Relaxed structures: Ag2CdSiSe4

In Ag2CdSiSe4, every Ag atom was replaced by Li, K or Au. Each began in the structure of Ag2CdSiSe4, and the atoms and the lattice relaxed within its symmetry.

Ag2CdSiSe4 (I-42m), relaxed in HSEsol (our DFT code):
{"group": "I-42m", "cell": {"a": 5.777, "c": 11.942}, "sites": [["Ag", "4d", 0, 0.5, 0.25], ["Cd", "2a", 0, 0, 0], ["Se", "8i", 0.2221, 0.2221, 0.6154], ["Si", "2b", 0, 0, 0.5]]}

Li2CdSiSe4 (I-42m), relaxed in HSEsol (our DFT code):
{"group": "I-42m", "cell": {"a": 5.685, "c": 11.484}, "sites": [["Cd", "2a", 0, 0, 0], ["Li", "4d", 0, 0.5, 0.25], ["Se", "8i", 0.2212, 0.2212, 0.6226], ["Si", "2b", 0, 0, 0.5]]}

K2CdSiSe4 (I-42m), unstable to distortion according to a learned potential, relaxed in r2SCAN (our DFT code):
{"group": "I-42m", "cell": {"a": 5.83, "c": 15.163}, "sites": [["Cd", "2a", 0, 0, 0], ["K", "4d", 0, 0.5, 0.25], ["Se", "8i", 0.2186, 0.2186, 0.5924], ["Si", "2b", 0, 0, 0.5]]}

K2CdSiSe4 (I-42m), unstable to distortion according to a learned potential, relaxed in HSEsol (our DFT code):
{"group": "I-42m", "cell": {"a": 5.764, "c": 15.051}, "sites": [["Cd", "2a", 0, 0, 0], ["K", "4d", 0, 0.5, 0.25], ["Se", "8i", 0.2196, 0.2196, 0.5925], ["Si", "2b", 0, 0, 0.5]]}

Au2CdSiSe4 (I-42m), unstable to distortion according to a learned potential, relaxed in LDA (GPAW):
{"group": "I-42m", "cell": {"a": 5.803, "c": 11.482}, "sites": [["Au", "4d", 0, 0.5, 0.25], ["Cd", "2a", 0, 0, 0], ["Se", "8i", 0.2258, 0.2258, 0.6196], ["Si", "2b", 0, 0, 0.5]]}

Au2CdSiSe4 (I-42m), unstable to distortion according to a learned potential, relaxed in HSEsol (our DFT code):
{"group": "I-42m", "cell": {"a": 5.824, "c": 11.543}, "sites": [["Au", "4d", 0, 0.5, 0.25], ["Cd", "2a", 0, 0, 0], ["Se", "8i", 0.2229, 0.2229, 0.618], ["Si", "2b", 0, 0, 0.5]]}

K2CdSiSe4 (I-42m), held on the lattice of Ag2CdSiSe4, relaxed in r2SCAN (our DFT code):
{"group": "I-42m", "cell": {"a": 5.833, "c": 12.095}, "sites": [["Cd", "2a", 0, 0, 0], ["K", "4d", 0, 0.5, 0.25], ["Se", "8i", 0.2233, 0.2233, 0.5981], ["Si", "2b", 0, 0, 0.5]]}

K2CdSiSe4 (I-42m), held on the lattice of Ag2CdSiSe4, relaxed in PBEsol (our DFT code):
{"group": "I-42m", "cell": {"a": 5.805, "c": 11.849}, "sites": [["Cd", "2a", 0, 0, 0], ["K", "4d", 0, 0.5, 0.25], ["Se", "8i", 0.2251, 0.2251, 0.5988], ["Si", "2b", 0, 0, 0.5]]}

K2CdSiSe4 (I-42m), held on the lattice of Ag2CdSiSe4, relaxed in HSEsol (our DFT code):
{"group": "I-42m", "cell": {"a": 5.777, "c": 11.94}, "sites": [["Cd", "2a", 0, 0, 0], ["K", "4d", 0, 0.5, 0.25], ["Se", "8i", 0.2243, 0.2243, 0.5984], ["Si", "2b", 0, 0, 0.5]]}

K2CdSiSe4 (I-42m), held on the lattice of Ag2CdSiSe4, relaxed in HSE06 (our DFT code):
{"group": "I-42m", "cell": {"a": 5.841, "c": 12.164}, "sites": [["Cd", "2a", 0, 0, 0], ["K", "4d", 0, 0.5, 0.25], ["Se", "8i", 0.2229, 0.2229, 0.598], ["Si", "2b", 0, 0, 0.5]]}
